Relaxed surfaces of V2WO6 (P42/mnm)

Miller indices refer to the conventional cell with roughly a = 4.6 Å, c = 8.9 Å. A slab's termination, or an adsorbate's site, needn't be the most stable one. Unless it was free, the lattice is the bulk crystal's, which may come from another functional.

A (103) slab (48 O, 16 V and 8 W atoms), relaxed in RPBE:
72
Lattice="4.7205 0 0 0 16.6498 0 0 0 23.7265" pbc="T T F"
O 3.246 2.815 7.371
O 3.562 5.484 7.359
O 3.835 11.139 7.371
O 3.519 13.808 7.358
O 3.723 0.016 7.533
O 3.358 8.341 7.533
V 4.523 1.452 8.156
V 4.468 6.969 8.155
V 2.559 9.777 8.156
V 2.613 15.294 8.155
W 2.496 4.223 8.273
W 4.585 12.548 8.273
O 0.948 3.084 8.711
O 1.412 11.409 8.711
O 1.306 5.783 8.777
O 1.054 14.107 8.776
O 1.397 0.307 8.886
O 0.963 8.631 8.886
O 3.765 1.488 9.901
O 3.317 4.234 9.895
O 3.717 7.048 9.92
O 3.315 9.813 9.901
O 3.764 12.559 9.895
O 3.363 15.372 9.92
W 2.303 0.27 10.543
W 0.058 8.595 10.544
V 2.253 5.866 10.618
V 0.107 14.191 10.618
V 0.111 3.061 10.659
V 2.249 11.386 10.659
O 1.474 1.865 11.31
O 0.886 10.19 11.31
O 0.953 4.668 11.403
O 1.375 7.471 11.384
O 1.407 12.993 11.403
O 0.985 15.796 11.384
O 3.314 0.231 12.324
O 3.345 5.753 12.342
O 3.767 8.556 12.324
O 3.736 14.078 12.342
O 3.835 3.034 12.416
O 3.246 11.359 12.416
V 2.471 1.839 13.067
V 2.467 7.358 13.108
V 4.609 10.163 13.067
V 4.614 15.683 13.108
W 4.663 4.629 13.183
W 2.418 12.954 13.183
O 0.957 0.665 13.832
O 1.405 3.411 13.825
O 1.003 6.177 13.807
O 1.403 8.99 13.832
O 0.955 11.736 13.825
O 1.357 14.502 13.807
O 3.757 4.593 14.84
O 3.323 12.918 14.84
O 3.666 15.766 14.95
O 3.309 1.815 15.015
O 3.414 7.442 14.95
O 3.772 10.14 15.015
W 0.136 0.676 15.453
W 2.225 9.001 15.453
V 2.162 3.447 15.57
V 0.253 6.255 15.572
V 0.198 11.772 15.57
V 2.107 14.58 15.572
O 1.363 4.884 16.193
O 0.997 13.208 16.193
O 0.885 2.085 16.356
O 1.158 7.741 16.368
O 1.475 10.41 16.355
O 1.202 16.066 16.368

A (103) slab with H added as an adsorbate (1 H, 96 O, 32 V and 16 W atoms, net moment 0.7 μB), relaxed in RPBE with the first 72 atoms held:
145
Lattice="9.4411 0 0 0 16.6498 0 0 0 23.7265" pbc="T T F"
O 3.246 2.815 6.121
O 7.966 2.815 6.121
O 3.562 5.484 6.109
O 8.283 5.484 6.109
O 3.835 11.139 6.121
O 8.556 11.139 6.121
O 3.519 13.808 6.108
O 8.239 13.808 6.108
O 3.723 0.016 6.283
O 8.443 0.016 6.283
O 3.358 8.341 6.283
O 8.078 8.341 6.283
V 4.523 1.452 6.906
V 9.243 1.452 6.906
V 4.468 6.969 6.905
V 9.188 6.969 6.905
V 2.559 9.777 6.906
V 7.279 9.777 6.906
V 2.613 15.294 6.905
V 7.334 15.294 6.905
W 2.496 4.223 7.023
W 7.217 4.223 7.023
W 4.585 12.548 7.023
W 9.305 12.548 7.023
O 0.948 3.084 7.461
O 5.669 3.084 7.461
O 1.306 5.783 7.527
O 6.026 5.783 7.527
O 1.412 11.409 7.461
O 6.132 11.409 7.461
O 1.054 14.107 7.526
O 5.775 14.107 7.526
O 1.397 0.307 7.636
O 6.118 0.307 7.636
O 0.963 8.631 7.636
O 5.684 8.631 7.636
O 3.317 4.234 8.645
O 8.038 4.234 8.645
O 3.764 12.559 8.645
O 8.484 12.559 8.645
O 3.765 1.488 8.651
O 8.486 1.488 8.651
O 3.717 7.048 8.67
O 8.438 7.048 8.67
O 3.315 9.813 8.651
O 8.036 9.813 8.651
O 3.363 15.372 8.67
O 8.084 15.372 8.67
W 2.303 0.27 9.293
W 7.023 0.27 9.293
W 0.058 8.595 9.294
W 4.778 8.595 9.294
V 0.111 3.061 9.409
V 4.832 3.061 9.409
V 2.253 5.866 9.368
V 6.974 5.866 9.368
V 2.249 11.386 9.409
V 6.97 11.386 9.409
V 0.107 14.191 9.368
V 4.827 14.191 9.368
O 1.474 1.865 10.06
O 6.195 1.865 10.06
O 1.375 7.471 10.134
O 6.096 7.471 10.134
O 0.886 10.19 10.06
O 5.606 10.19 10.06
O 0.985 15.796 10.134
O 5.705 15.796 10.134
O 0.953 4.668 10.153
O 5.674 4.668 10.153
O 1.407 12.993 10.153
O 6.127 12.993 10.153
O 3.314 0.234 11.074
O 8.037 0.231 11.067
O 3.355 5.743 11.097
O 8.065 5.754 11.097
O 3.773 8.555 11.075
O 8.495 8.558 11.076
O 3.736 14.093 11.114
O 8.45 14.08 11.091
O 3.842 3.035 11.174
O 8.556 3.034 11.173
O 3.251 11.349 11.174
O 7.972 11.349 11.191
V 2.472 1.837 11.82
V 7.191 1.833 11.823
V 2.452 7.331 11.792
V 9.346 10.146 11.835
V 4.623 10.154 11.826
W 4.686 4.609 11.943
W 9.382 4.624 11.931
V 7.187 7.362 11.864
W 2.432 12.945 11.895
W 7.116 12.945 11.901
V 4.622 15.694 11.859
V 9.329 15.68 11.859
O 1.006 6.178 12.546
O 0.973 0.652 12.585
O 5.672 0.667 12.584
O 1.416 3.418 12.576
O 6.139 3.406 12.588
O 5.746 6.169 12.577
O 1.417 8.97 12.578
O 6.137 9.004 12.616
O 0.961 11.736 12.612
O 5.664 11.748 12.592
O 1.342 14.484 12.555
O 6.075 14.505 12.554
O 3.795 4.601 13.606
O 8.507 4.598 13.599
O 3.31 12.922 13.61
O 8.064 12.943 13.584
O 3.453 7.413 13.734
O 8.163 7.473 13.699
O 3.659 15.767 13.746
O 8.388 15.754 13.668
O 3.321 1.825 13.758
O 8.037 1.788 13.765
O 3.702 10.164 13.827
O 8.532 10.175 13.936
W 2.339 8.863 14.142
W 0.166 0.652 14.215
W 4.851 0.677 14.211
W 6.961 9.011 14.24
V 6.935 3.385 14.334
V 2.17 3.465 14.322
V 0.27 6.282 14.318
V 4.89 11.813 14.339
V 0.124 11.906 14.254
V 2.131 14.513 14.275
V 6.835 14.592 14.306
V 5.096 6.191 14.379
O 1.392 4.91 14.943
O 5.739 13.229 14.948
O 6.141 4.856 14.99
O 0.905 2.084 15.09
O 5.602 2.062 15.14
O 6.137 10.41 15.088
O 0.943 13.17 15.112
O 1.186 16.03 15.106
O 5.951 16.061 15.102
O 5.942 7.731 15.174
O 1.182 7.809 15.181
O 1.586 10.374 15.315
H 1.006 9.948 15.97

A (103) slab (96 O, 32 V and 16 W atoms, net moment 0.4 μB), relaxed in RPBE with the first 72 atoms held:
144
Lattice="9.4411 0 0 0 16.6498 0 0 0 23.7265" pbc="T T F"
O 3.246 2.815 6.121
O 7.966 2.815 6.121
O 3.562 5.484 6.109
O 8.283 5.484 6.109
O 3.835 11.139 6.121
O 8.556 11.139 6.121
O 3.519 13.808 6.108
O 8.239 13.808 6.108
O 3.723 0.016 6.283
O 8.443 0.016 6.283
O 3.358 8.341 6.283
O 8.078 8.341 6.283
V 4.523 1.452 6.906
V 9.243 1.452 6.906
V 4.468 6.969 6.905
V 9.188 6.969 6.905
V 2.559 9.777 6.906
V 7.279 9.777 6.906
V 2.613 15.294 6.905
V 7.334 15.294 6.905
W 2.496 4.223 7.023
W 7.217 4.223 7.023
W 4.585 12.548 7.023
W 9.305 12.548 7.023
O 0.948 3.084 7.461
O 5.669 3.084 7.461
O 1.306 5.783 7.527
O 6.026 5.783 7.527
O 1.412 11.409 7.461
O 6.132 11.409 7.461
O 1.054 14.107 7.526
O 5.775 14.107 7.526
O 1.397 0.307 7.636
O 6.118 0.307 7.636
O 0.963 8.631 7.636
O 5.684 8.631 7.636
O 3.317 4.234 8.645
O 8.038 4.234 8.645
O 3.764 12.559 8.645
O 8.484 12.559 8.645
O 3.765 1.488 8.651
O 8.486 1.488 8.651
O 3.717 7.048 8.67
O 8.438 7.048 8.67
O 3.315 9.813 8.651
O 8.036 9.813 8.651
O 3.363 15.372 8.67
O 8.084 15.372 8.67
W 2.303 0.27 9.293
W 7.023 0.27 9.293
W 0.058 8.595 9.294
W 4.778 8.595 9.294
V 0.111 3.061 9.409
V 4.832 3.061 9.409
V 2.253 5.866 9.368
V 6.974 5.866 9.368
V 2.249 11.386 9.409
V 6.97 11.386 9.409
V 0.107 14.191 9.368
V 4.827 14.191 9.368
O 1.474 1.865 10.06
O 6.195 1.865 10.06
O 1.375 7.471 10.134
O 6.096 7.471 10.134
O 0.886 10.19 10.06
O 5.606 10.19 10.06
O 0.985 15.796 10.134
O 5.705 15.796 10.134
O 0.953 4.668 10.153
O 5.674 4.668 10.153
O 1.407 12.993 10.153
O 6.127 12.993 10.153
O 3.314 0.234 11.075
O 8.032 0.235 11.068
O 3.346 5.756 11.094
O 8.065 5.755 11.093
O 3.77 8.554 11.076
O 8.49 8.559 11.073
O 3.738 14.093 11.11
O 8.454 14.08 11.088
O 3.835 3.038 11.168
O 8.555 3.035 11.17
O 3.253 11.355 11.167
O 7.965 11.357 11.176
V 2.471 1.84 11.818
V 7.191 1.839 11.824
V 4.616 10.156 11.821
V 9.331 10.155 11.826
W 4.664 4.632 11.932
W 9.383 4.63 11.932
V 2.467 7.358 11.857
V 7.191 7.36 11.867
W 2.426 12.952 11.901
W 7.136 12.952 11.926
V 4.62 15.693 11.861
V 9.328 15.682 11.864
O 0.959 0.661 12.584
O 5.675 0.668 12.585
O 1.406 3.413 12.575
O 6.125 3.413 12.58
O 1.006 6.176 12.557
O 5.726 6.179 12.558
O 1.404 8.99 12.581
O 6.139 8.999 12.593
O 0.952 11.75 12.592
O 5.672 11.745 12.577
O 1.344 14.492 12.554
O 6.075 14.504 12.555
O 3.76 4.599 13.591
O 8.479 4.592 13.591
O 3.303 12.918 13.606
O 8.058 12.924 13.583
O 3.424 7.445 13.711
O 8.145 7.443 13.682
O 3.778 10.139 13.741
O 3.658 15.766 13.724
O 8.378 15.756 13.667
O 3.316 1.819 13.755
O 8.027 1.807 13.785
O 8.507 10.155 13.843
W 0.147 0.661 14.211
W 4.86 0.68 14.212
W 2.227 9.002 14.203
W 6.95 9.009 14.221
V 6.885 3.443 14.32
V 2.163 3.45 14.319
V 0.25 6.258 14.318
V 4.977 6.259 14.324
V 0.22 11.816 14.299
V 4.903 11.78 14.315
V 2.146 14.543 14.275
V 6.837 14.574 14.311
O 1.36 4.883 14.941
O 6.088 4.875 14.944
O 5.72 13.209 14.933
O 0.908 2.075 15.095
O 5.598 2.083 15.123
O 1.153 7.745 15.113
O 5.913 7.735 15.137
O 1.506 10.425 15.088
O 6.161 10.411 15.094
O 0.934 13.165 15.083
O 1.179 16.032 15.097
O 5.936 16.061 15.104

A (103) slab with N added as an adsorbate (1 N, 96 O, 32 V and 16 W atoms, net moment 2.6 μB), relaxed in RPBE with the first 72 atoms held:
145
Lattice="9.4411 0 0 0 16.6498 0 0 0 23.7265" pbc="T T F"
O 3.246 2.815 6.121
O 7.966 2.815 6.121
O 3.562 5.484 6.109
O 8.283 5.484 6.109
O 3.835 11.139 6.121
O 8.556 11.139 6.121
O 3.519 13.808 6.108
O 8.239 13.808 6.108
O 3.723 0.016 6.283
O 8.443 0.016 6.283
O 3.358 8.341 6.283
O 8.078 8.341 6.283
V 4.523 1.452 6.906
V 9.243 1.452 6.906
V 4.468 6.969 6.905
V 9.188 6.969 6.905
V 2.559 9.777 6.906
V 7.279 9.777 6.906
V 2.613 15.294 6.905
V 7.334 15.294 6.905
W 2.496 4.223 7.023
W 7.217 4.223 7.023
W 4.585 12.548 7.023
W 9.305 12.548 7.023
O 0.948 3.084 7.461
O 5.669 3.084 7.461
O 1.306 5.783 7.527
O 6.026 5.783 7.527
O 1.412 11.409 7.461
O 6.132 11.409 7.461
O 1.054 14.107 7.526
O 5.775 14.107 7.526
O 1.397 0.307 7.636
O 6.118 0.307 7.636
O 0.963 8.631 7.636
O 5.684 8.631 7.636
O 3.317 4.234 8.645
O 8.038 4.234 8.645
O 3.764 12.559 8.645
O 8.484 12.559 8.645
O 3.765 1.488 8.651
O 8.486 1.488 8.651
O 3.717 7.048 8.67
O 8.438 7.048 8.67
O 3.315 9.813 8.651
O 8.036 9.813 8.651
O 3.363 15.372 8.67
O 8.084 15.372 8.67
W 2.303 0.27 9.293
W 7.023 0.27 9.293
W 0.058 8.595 9.294
W 4.778 8.595 9.294
V 0.111 3.061 9.409
V 4.832 3.061 9.409
V 2.253 5.866 9.368
V 6.974 5.866 9.368
V 2.249 11.386 9.409
V 6.97 11.386 9.409
V 0.107 14.191 9.368
V 4.827 14.191 9.368
O 1.474 1.865 10.06
O 6.195 1.865 10.06
O 1.375 7.471 10.134
O 6.096 7.471 10.134
O 0.886 10.19 10.06
O 5.606 10.19 10.06
O 0.985 15.796 10.134
O 5.705 15.796 10.134
O 0.953 4.668 10.153
O 5.674 4.668 10.153
O 1.407 12.993 10.153
O 6.127 12.993 10.153
O 3.311 0.246 11.069
O 8.034 0.256 11.071
O 3.363 5.767 11.079
O 8.057 5.76 11.107
O 3.764 8.566 11.061
O 8.49 8.561 11.081
O 3.737 14.088 11.101
O 8.448 14.088 11.089
O 3.836 3.034 11.171
O 8.595 3.073 11.153
O 3.248 11.361 11.183
O 7.967 11.372 11.157
V 2.46 1.844 11.83
V 7.244 1.906 11.805
V 7.17 7.378 11.841
V 4.628 10.157 11.833
V 9.317 10.175 11.825
W 4.67 4.627 11.921
V 2.487 7.36 11.88
W 2.433 12.954 11.938
W 7.12 12.963 11.927
V 4.609 15.703 11.868
V 9.334 15.687 11.852
W 9.417 4.747 11.982
O 1.035 6.147 12.445
O 5.729 6.187 12.549
O 0.959 0.663 12.577
O 5.685 0.695 12.589
O 1.389 3.419 12.61
O 6.154 3.444 12.57
O 1.379 8.977 12.62
O 6.14 8.994 12.58
O 5.684 11.727 12.596
O 0.944 11.758 12.57
O 1.355 14.507 12.553
O 6.068 14.51 12.556
O 3.738 4.577 13.562
O 3.41 7.379 13.571
O 3.322 12.906 13.601
O 8.036 12.96 13.582
O 8.054 1.861 13.721
O 8.54 4.69 13.661
O 8.437 10.203 13.697
O 3.666 15.776 13.659
O 8.368 15.797 13.72
O 3.302 1.833 13.839
O 3.794 10.083 13.841
O 8.146 7.532 13.933
W 0.133 0.681 14.196
W 4.87 0.704 14.208
W 2.21 9.01 14.238
W 6.923 9.012 14.236
V 2.135 3.471 14.317
V 6.914 3.505 14.332
V 4.918 6.261 14.277
V 0.149 11.822 14.287
V 2.118 14.587 14.304
V 6.805 14.592 14.334
V 4.951 11.738 14.369
O 6.036 4.906 14.905
V 0.003 6.279 14.918
O 0.978 13.222 14.935
O 5.738 13.209 14.946
O 5.724 7.778 15.033
O 1.371 10.417 15.027
O 0.871 2.096 15.091
O 5.667 2.109 15.058
O 1.494 4.802 15.094
O 1.22 16.075 15.093
O 5.87 16.073 15.147
O 1.357 7.702 15.21
O 6.248 10.409 15.218
N 8.755 6.131 16.307

A (103) slab with N added as an adsorbate (1 N, 96 O, 32 V and 16 W atoms, net moment 2.4 μB), relaxed in RPBE with the first 72 atoms held:
145
Lattice="9.4411 0 0 0 16.6498 0 0 0 23.7265" pbc="T T F"
O 3.246 2.815 6.121
O 7.966 2.815 6.121
O 3.562 5.484 6.109
O 8.283 5.484 6.109
O 3.835 11.139 6.121
O 8.556 11.139 6.121
O 3.519 13.808 6.108
O 8.239 13.808 6.108
O 3.723 0.016 6.283
O 8.443 0.016 6.283
O 3.358 8.341 6.283
O 8.078 8.341 6.283
V 4.523 1.452 6.906
V 9.243 1.452 6.906
V 4.468 6.969 6.905
V 9.188 6.969 6.905
V 2.559 9.777 6.906
V 7.279 9.777 6.906
V 2.613 15.294 6.905
V 7.334 15.294 6.905
W 2.496 4.223 7.023
W 7.217 4.223 7.023
W 4.585 12.548 7.023
W 9.305 12.548 7.023
O 0.948 3.084 7.461
O 5.669 3.084 7.461
O 1.306 5.783 7.527
O 6.026 5.783 7.527
O 1.412 11.409 7.461
O 6.132 11.409 7.461
O 1.054 14.107 7.526
O 5.775 14.107 7.526
O 1.397 0.307 7.636
O 6.118 0.307 7.636
O 0.963 8.631 7.636
O 5.684 8.631 7.636
O 3.317 4.234 8.645
O 8.038 4.234 8.645
O 3.764 12.559 8.645
O 8.484 12.559 8.645
O 3.765 1.488 8.651
O 8.486 1.488 8.651
O 3.717 7.048 8.67
O 8.438 7.048 8.67
O 3.315 9.813 8.651
O 8.036 9.813 8.651
O 3.363 15.372 8.67
O 8.084 15.372 8.67
W 2.303 0.27 9.293
W 7.023 0.27 9.293
W 0.058 8.595 9.294
W 4.778 8.595 9.294
V 0.111 3.061 9.409
V 4.832 3.061 9.409
V 2.253 5.866 9.368
V 6.974 5.866 9.368
V 2.249 11.386 9.409
V 6.97 11.386 9.409
V 0.107 14.191 9.368
V 4.827 14.191 9.368
O 1.474 1.865 10.06
O 6.195 1.865 10.06
O 1.375 7.471 10.134
O 6.096 7.471 10.134
O 0.886 10.19 10.06
O 5.606 10.19 10.06
O 0.985 15.796 10.134
O 5.705 15.796 10.134
O 0.953 4.668 10.153
O 5.674 4.668 10.153
O 1.407 12.993 10.153
O 6.127 12.993 10.153
O 3.307 0.245 11.068
O 8.028 0.231 11.076
O 8.514 3.027 11.125
O 3.341 5.752 11.098
O 8.074 5.761 11.093
O 3.772 8.561 11.075
O 8.483 8.563 11.079
O 3.733 14.088 11.095
O 8.455 14.083 11.09
O 3.844 3.047 11.18
O 3.253 11.361 11.166
O 7.965 11.37 11.166
V 7.184 1.849 11.812
V 7.205 7.304 11.82
V 4.622 10.156 11.821
V 9.322 10.169 11.817
V 2.448 1.863 11.856
W 0.024 4.537 11.939
V 2.487 7.369 11.857
W 2.428 12.948 11.932
W 7.138 12.969 11.936
V 4.59 15.695 11.874
V 9.34 15.691 11.858
W 4.637 4.631 11.976
O 1.359 3.376 12.469
O 0.958 0.66 12.598
O 5.663 0.671 12.601
O 6.128 3.435 12.571
O 1.028 6.164 12.581
O 5.712 6.187 12.557
O 1.412 9 12.564
O 6.14 8.964 12.579
O 0.955 11.737 12.576
O 5.687 11.732 12.577
O 1.345 14.493 12.551
O 6.074 14.507 12.56
O 3.775 4.602 13.626
O 8.491 4.617 13.578
O 3.328 12.908 13.586
O 8.04 12.935 13.591
O 3.652 15.743 13.624
O 8.059 1.837 13.685
O 3.429 7.446 13.686
O 8.15 7.438 13.776
O 3.782 10.133 13.757
O 8.5 10.15 13.758
O 8.366 15.789 13.753
O 3.278 1.811 13.855
W 0.124 0.681 14.22
W 4.857 0.694 14.231
W 2.223 9.005 14.189
W 6.967 8.965 14.192
V 6.925 3.503 14.301
V 0.311 6.16 14.298
V 4.977 6.279 14.336
V 4.963 11.74 14.331
V 0.205 11.771 14.319
V 2.132 14.578 14.293
V 6.814 14.592 14.338
V 2.372 3.326 14.887
O 6.121 4.916 14.929
O 1.002 13.197 14.937
O 5.715 13.187 14.949
O 5.723 2.086 15.004
O 1.167 7.714 15.049
O 1.23 4.962 15.078
O 5.866 7.763 15.139
O 1.473 10.401 15.103
O 6.216 10.403 15.087
O 1.244 16.056 15.066
O 0.808 2.067 15.177
O 5.822 16.045 15.166
N 3.122 3.315 16.254
